Relaxed surfaces of AsCu11 (P4/mmm)

Miller indices refer to the conventional cell with roughly a = 3.6 Å, c = 10.8 Å. A slab's termination, or an adsorbate's site, needn't be the most stable one. Unless it was free, the lattice is the bulk crystal's, which may come from another functional.

A (001) slab (AsCu11), relaxed in RPBE with the first 4 atoms held:
12
Lattice="3.731 0 0 0 3.731 0 0 0 23.2561" pbc="T T F"
Cu 0 0 10.814
Cu 1.866 1.866 10.795
Cu 1.866 0 12.594
Cu 0 1.866 12.594
As 0 0 7.11
Cu 1.866 1.866 7.193
Cu 1.866 0 8.986
Cu 0 1.866 8.986
Cu 0 0 14.396
Cu 1.866 1.866 14.407
Cu 1.866 0 16.146
Cu 0 1.866 16.146

A (001) slab with H added as an adsorbate (As2Cu22H), relaxed in RPBE with the first 16 atoms held:
25
Lattice="3.731 3.731 0 -3.731 3.731 0 0 0 23.2561" pbc="T T F"
As 0 0 5.86
Cu -1.866 1.866 5.943
Cu 1.866 1.866 5.943
As 0 3.731 5.86
Cu 0 1.866 7.736
Cu -1.866 3.731 7.736
Cu 1.866 3.731 7.736
Cu 0 5.597 7.736
Cu -1.866 1.866 9.545
Cu 1.866 1.866 9.545
Cu 0 0 9.564
Cu 0 3.731 9.564
Cu 0 1.866 11.344
Cu -1.866 3.731 11.344
Cu 1.866 3.731 11.344
Cu 0 5.597 11.344
Cu 0.002 3.733 13.112
Cu 1.855 5.586 13.115
Cu 0.011 0.011 13.151
Cu 1.834 1.834 13.182
Cu -0.032 1.869 14.948
Cu -1.862 3.699 14.948
Cu 1.862 3.711 14.859
Cu -0.02 5.593 14.859
H -1.128 2.603 15.956

A (001) slab with H added as an adsorbate (As2Cu22H), relaxed in RPBE with the first 16 atoms held:
25
Lattice="3.731 3.731 0 -3.731 3.731 0 0 0 23.2561" pbc="T T F"
As 0 0 5.86
Cu -1.866 1.866 5.943
Cu 1.866 1.866 5.943
As 0 3.731 5.86
Cu 0 1.866 7.736
Cu -1.866 3.731 7.736
Cu 1.866 3.731 7.736
Cu 0 5.597 7.736
Cu -1.866 1.866 9.545
Cu 1.866 1.866 9.545
Cu 0 0 9.564
Cu 0 3.731 9.564
Cu 0 1.866 11.344
Cu -1.866 3.731 11.344
Cu 1.866 3.731 11.344
Cu 0 5.597 11.344
Cu 0 0 13.073
Cu -1.866 1.866 13.14
Cu 1.866 1.866 13.14
Cu 0 3.731 13.206
Cu 0 1.836 14.911
Cu -1.895 3.731 14.911
Cu 1.895 3.731 14.911
Cu 0 5.626 14.911
H 0 0 15.432

A (001) slab with H added as an adsorbate (As2Cu22H), relaxed in RPBE with the first 16 atoms held:
25
Lattice="3.731 3.731 0 -3.731 3.731 0 0 0 23.2561" pbc="T T F"
As 0 0 5.86
Cu -1.866 1.866 5.943
Cu 1.866 1.866 5.943
As 0 3.731 5.86
Cu 0 1.866 7.736
Cu -1.866 3.731 7.736
Cu 1.866 3.731 7.736
Cu 0 5.597 7.736
Cu -1.866 1.866 9.545
Cu 1.866 1.866 9.545
Cu 0 0 9.564
Cu 0 3.731 9.564
Cu 0 1.866 11.344
Cu -1.866 3.731 11.344
Cu 1.866 3.731 11.344
Cu 0 5.597 11.344
Cu 0 0.01 13.133
Cu -1.853 1.866 13.147
Cu 1.853 1.866 13.147
Cu 0 3.721 13.133
Cu 0 5.597 14.838
Cu -1.866 3.731 14.908
Cu 1.866 3.731 14.908
Cu 0 1.866 14.955
H 0 1.866 16.478

A (001) slab with CH3 added as an adsorbate (As2CCu22H3), relaxed in RPBE with the first 16 atoms held:
28
Lattice="3.731 3.731 0 -3.731 3.731 0 0 0 23.2561" pbc="T T F"
As 0 0 5.86
Cu -1.866 1.866 5.943
Cu 1.866 1.866 5.943
As 0 3.731 5.86
Cu 0 1.866 7.736
Cu -1.866 3.731 7.736
Cu 1.866 3.731 7.736
Cu 0 5.597 7.736
Cu -1.866 1.866 9.545
Cu 1.866 1.866 9.545
Cu 0 0 9.564
Cu 0 3.731 9.564
Cu 0 1.866 11.344
Cu -1.866 3.731 11.344
Cu 1.866 3.731 11.344
Cu 0 5.597 11.344
Cu -0.01 0.01 13.107
Cu -1.863 1.864 13.123
Cu 1.811 1.911 13.182
Cu 0.025 3.7 13.166
Cu -1.877 3.75 14.811
Cu -0.032 5.592 14.803
Cu -0.058 1.84 15.029
Cu 1.898 3.786 14.988
C -0.914 1.053 16.782
H 2.084 3.985 17.031
H 0.022 0.746 17.27
H -1.3 1.964 17.259

A (001) slab with CH3 added as an adsorbate (As2CCu22H3), relaxed in RPBE with the first 16 atoms held:
28
Lattice="3.731 3.731 0 -3.731 3.731 0 0 0 23.2561" pbc="T T F"
As 0 0 5.86
Cu -1.866 1.866 5.943
Cu 1.866 1.866 5.943
As 0 3.731 5.86
Cu 0 1.866 7.736
Cu -1.866 3.731 7.736
Cu 1.866 3.731 7.736
Cu 0 5.597 7.736
Cu -1.866 1.866 9.545
Cu 1.866 1.866 9.545
Cu 0 0 9.564
Cu 0 3.731 9.564
Cu 0 1.866 11.344
Cu -1.866 3.731 11.344
Cu 1.866 3.731 11.344
Cu 0 5.597 11.344
Cu 0.002 0.028 13.136
Cu -1.838 1.865 13.143
Cu 0.002 3.704 13.136
Cu 1.83 1.865 13.156
Cu -0.004 5.597 14.808
Cu -1.863 3.727 14.864
Cu 1.868 3.734 14.864
Cu -0.01 1.865 15.117
C -0.142 1.874 17.113
H -0.734 1.019 17.466
H 0.877 1.802 17.516
H -0.607 2.804 17.465
